Relaxed surfaces of BiCaTiAlO6 (R3)

Miller indices refer to the conventional cell with roughly a = 5.4 Å, c = 13.4 Å. A slab's termination, or an adsorbate's site, needn't be the most stable one. Unless it was free, the lattice is the bulk crystal's, which may come from another functional.

A (01-12) slab (3 Al, 3 Bi, 3 Ca, 18 O and 3 Ti atoms), relaxed in r2SCAN with the first 10 atoms held:
30
Lattice="5.4006 0 0 0 5.4438 0 0 0 24.8004" pbc="T T F"
O 2.378 4.969 11.344
O 0.262 2.329 11.396
Ca 0 5.286 11.518
Bi 2.7 2.728 11.632
O 4.178 3.823 12.984
O 3.949 1.15 13.084
Al 0 2.437 13.331
O 1.545 3.503 13.442
Ti 2.7 5.232 13.382
O 1.189 0.889 13.457
O 4.98 2.188 7.567
O 3.073 4.991 7.606
Bi 5.166 0.016 7.72
Ca 2.735 2.653 7.835
O 1.555 1.201 9.221
O 1.146 3.95 9.217
Ti 0.043 2.468 9.508
Al 2.664 5.162 9.461
O 4.32 0.644 9.628
O 3.809 3.48 9.706
O 5.114 2.414 15.217
O 2.96 5.027 15.23
Ca 2.648 2.546 15.305
Bi 0.104 5.324 15.59
O 1.478 1.081 16.872
Ti 5.275 2.522 17.038
O 1.296 3.876 17.002
Al 2.76 5.153 17.011
O 4.193 0.897 17.218
O 3.938 3.702 17.317

A (01-12) slab (6 Al, 6 Bi, 6 Ca, 36 O and 6 Ti atoms), relaxed in r2SCAN with the first 26 atoms held:
60
Lattice="7.6682 0 0 0.0611 7.668 0 0 0 26.5216" pbc="T T F"
O 1.838 1.454 11.108
O 5.703 5.288 11.108
Ca 3.752 3.723 11.229
Ca 7.617 7.557 11.229
Bi 3.838 0.004 11.344
Bi 0.035 3.838 11.344
O 1.853 3.56 12.696
O 5.717 7.394 12.696
O 7.462 1.84 12.795
O 3.659 5.674 12.795
Al 1.73 1.717 13.043
Al 5.595 5.551 13.043
Ti 5.616 1.768 13.094
Ti 1.813 5.602 13.094
O 3.575 1.37 13.153
O 5.333 3.616 13.168
O 7.44 5.204 13.153
O 1.53 7.45 13.168
O 5.703 1.484 14.942
O 1.399 1.842 14.889
O 1.899 5.318 14.942
O 5.263 5.676 14.889
Ca 7.617 3.753 15.063
Ca 3.813 7.587 15.063
Bi 0.035 0.034 15.178
Bi 3.899 3.868 15.178
Bi 7.461 7.448 7.751
O 7.521 5.563 8.741
O 1.655 7.378 8.792
O 7.407 1.574 8.996
O 3.625 1.678 8.987
O 5.519 3.576 8.987
O 5.674 7.47 8.994
Ti 1.873 1.798 9.315
Al 5.489 1.77 9.269
Ti 5.444 5.34 9.3
Al 1.756 5.542 9.328
O 1.721 3.644 9.414
O 3.605 5.506 9.371
O 5.264 1.769 11.047
O 1.335 5.702 11.065
O 1.905 7.439 16.46
O 3.628 1.991 16.57
O 5.749 3.596 16.563
Ti 1.794 1.88 16.936
O 3.655 5.145 16.873
O 7.544 5.856 16.855
O 7.386 1.312 17.01
Al 5.552 1.763 17.005
O 1.518 3.671 17.044
Al 1.839 5.573 16.955
Ti 5.679 5.532 17.104
O 5.088 7.481 17.121
Ca 0.372 7.403 18.621
O 2.092 1.342 18.723
Ca 3.693 3.772 18.7
O 2.096 6 18.728
O 5.046 1.862 18.771
O 5.454 5.394 18.837
Bi 3.857 0.006 18.979

A (02-21) slab (10 Al, 10 Bi, 10 Ca, 60 O and 10 Ti atoms), relaxed in r2SCAN with the first 36 atoms held:
100
Lattice="9.4538 0 0 3.0852 10.3512 0 0 0 26.5834" pbc="T T F"
O 1.694 0.701 11.17
O 3.237 5.876 11.17
Al 1.165 2.47 11.521
Al 2.708 7.646 11.521
O 9.815 4.224 11.842
O 11.358 9.4 11.842
O 4.938 3.89 12.117
O 6.481 9.065 12.117
Bi 4.684 1.422 12.163
Bi 6.226 6.597 12.163
O 8.986 1.717 12.29
O 10.529 6.892 12.29
Ti 7.569 0.562 12.688
Ti 9.111 5.737 12.688
O 7.304 4.734 12.924
O 8.846 9.91 12.924
O 1.878 2.594 13.256
Ca 2.903 4.77 13.28
O 3.421 7.77 13.256
Ca 4.445 9.946 13.28
O 6.421 2.109 13.474
O 7.964 7.285 13.474
Al 5.892 3.879 13.825
Al 7.435 9.055 13.825
O 3.546 0.458 14.146
O 5.088 5.633 14.146
O 8.123 0.123 14.421
O 9.665 5.298 14.421
Bi 9.411 2.831 14.466
Bi 10.953 8.006 14.466
O 4.259 3.126 14.593
O 5.802 8.301 14.593
Ti 2.842 1.971 14.992
Ti 4.384 7.146 14.992
O 1.034 0.968 15.227
O 2.577 6.143 15.227
O 0.899 2.643 7.371
O 2.463 8.184 7.457
Bi 5.963 4.159 7.596
O 6.246 6.203 7.691
O 7.311 1.77 8.156
Ti 8.872 2.778 8.264
O 9.078 6.877 8.283
Ti 10.382 8.16 8.303
Ca 4.418 7.404 8.386
O 7.906 4.403 8.611
Ca 2.663 1.907 8.716
O 3.563 5.097 8.695
O 5.007 10.043 8.723
O 9.668 9.699 8.993
Al 7.519 6.335 9.061
O 5.078 2.826 9.196
Al 6.054 1.053 9.297
O 6.76 7.973 9.591
Bi 1.617 5.258 9.741
Bi 3.16 10.25 9.847
O 4.339 0.403 9.878
O 9.551 2.466 9.912
O 11.108 7.544 9.936
O 5.946 5.271 10.098
Ti 6.07 9.48 10.249
Ti 4.392 4.369 10.353
O 2.594 3.283 10.587
O 4.115 8.439 10.604
O 8.188 6.286 10.916
O 6.619 1.321 10.99
Ca 7.614 3.506 11.029
Ca 9.086 8.476 11.017
Ca 5.966 0.854 15.43
O 6.843 4.113 15.556
Ca 7.436 6.458 15.59
O 8.215 8.977 15.623
O 1.543 3.52 15.868
O 3.272 8.74 15.888
Al 8.971 0.189 16.119
Al 10.716 5.315 16.103
O 8.211 1.852 16.342
O 5.143 6.704 16.637
O 3.263 1.417 16.728
O 9.509 6.513 16.714
O 10.446 9.753 16.893
Bi 5.346 9.564 16.975
Ti 7.286 3.215 17.055
Ti 8.903 8.871 17.468
O 5.775 2.338 17.608
O 0.507 0.295 17.711
Bi 3.936 4.44 17.744
Ca 1.141 2.561 17.944
O 1.875 5.169 17.903
O 8.594 3.948 18.059
O 7.422 7.175 18.061
Al 4.336 1.51 18.157
O 7.837 10.157 18.246
Al 5.69 6.907 18.352
Ca 12.026 8.658 18.367
O 4.824 8.379 18.727
Bi 9.235 6.059 18.794
O 9.919 8.129 18.87
O 3.337 2.702 18.972
O 5.094 5.466 19.118

A (01-15) slab (5 Al, 5 Bi, 5 Ca, 30 O and 5 Ti atoms), relaxed in r2SCAN with the first 18 atoms held:
50
Lattice="5.4006 0 0 2.7003 8.982 0 0 0 26.6106" pbc="T T F"
Ca 5.401 8.126 11.178
Al 5.401 4.777 11.603
O 4.178 6.178 11.88
O 2.963 1.446 12.13
O 6.946 5.693 12.157
Bi 5.401 1.705 12.514
Ti 2.7 7.282 12.842
O 5.078 3.855 13.209
O 3.949 8.641 13.153
O 6.589 8.246 13.379
Ca 2.7 4.067 13.502
Al 2.7 0.718 13.926
O 1.478 2.119 14.203
O 4.245 1.634 14.481
O 2.963 6.369 14.453
Bi 5.401 6.628 14.837
Ti 5.401 3.223 15.165
O 6.65 4.582 15.476
O 5.456 5.087 7.178
Bi 2.904 0.914 7.775
Ti 5.416 6.494 8.17
O 6.67 7.887 8.21
O 3.866 7.46 8.271
O 4.813 1.263 8.649
O 2.517 2.884 8.613
Ca 5.556 3.448 8.713
Al 2.795 8.633 9.073
O 1.885 0.623 9.649
O 5.636 5.667 9.82
Bi 2.713 5.727 10.262
Ti 2.658 2.426 10.5
O 4.036 3.673 10.743
O 2.419 7.933 10.692
O 1.245 3.428 10.945
O 5.07 8.755 15.459
O 3.845 4.119 15.738
Ca 2.719 8.815 15.812
Al 2.657 5.619 16.379
O 6.81 6.969 16.483
O 5.747 2.232 16.631
O 4.195 6.596 16.762
Bi 2.95 2.707 17.448
O 4.235 0.337 17.745
Ti 5.455 8.147 17.751
O 2.344 4.679 17.933
O 1.57 0.599 18.332
Al 5.462 1.448 18.255
Ca 5.443 5.079 18.291
O 4.631 2.887 18.858
O 5.608 7.121 19.079

A (0001) slab (3 Al, 3 Bi, 3 Ca, 18 O and 3 Ti atoms), relaxed in r2SCAN with the first 12 atoms held:
30
Lattice="5.4006 0 0 -2.7003 4.6771 0 0 0 27.672" pbc="T T F"
Bi 0 0 11.237
Al 0 3.118 11.972
O -0.322 1.52 12.909
O 1.545 3.638 12.909
O -1.223 4.196 12.909
Ca 2.7 1.559 13.268
Ti 0 0 14.293
O 3.889 0.57 15.237
O 1.249 1.024 15.237
O 2.963 3.083 15.237
Bi 0 3.118 15.7
Al 2.7 1.559 16.435
Al 0 0 8.22
O 1.628 0.38 8.41
O 4.258 1.22 8.41
O 2.215 3.077 8.41
Ca 0 3.118 8.924
Ti 2.7 1.559 9.685
O 1.188 2.092 10.731
O -1.482 2.602 10.731
O 0.295 4.66 10.731
O -1.086 2.018 17.355
O 1.495 2.727 17.355
O -0.409 4.608 17.355
Ca 0 0 17.958
Ti 0 3.118 18.729
O 0.8 1.655 19.643
O -1.667 3.157 19.643
O 0.867 4.542 19.643
Bi 2.7 1.559 20.52
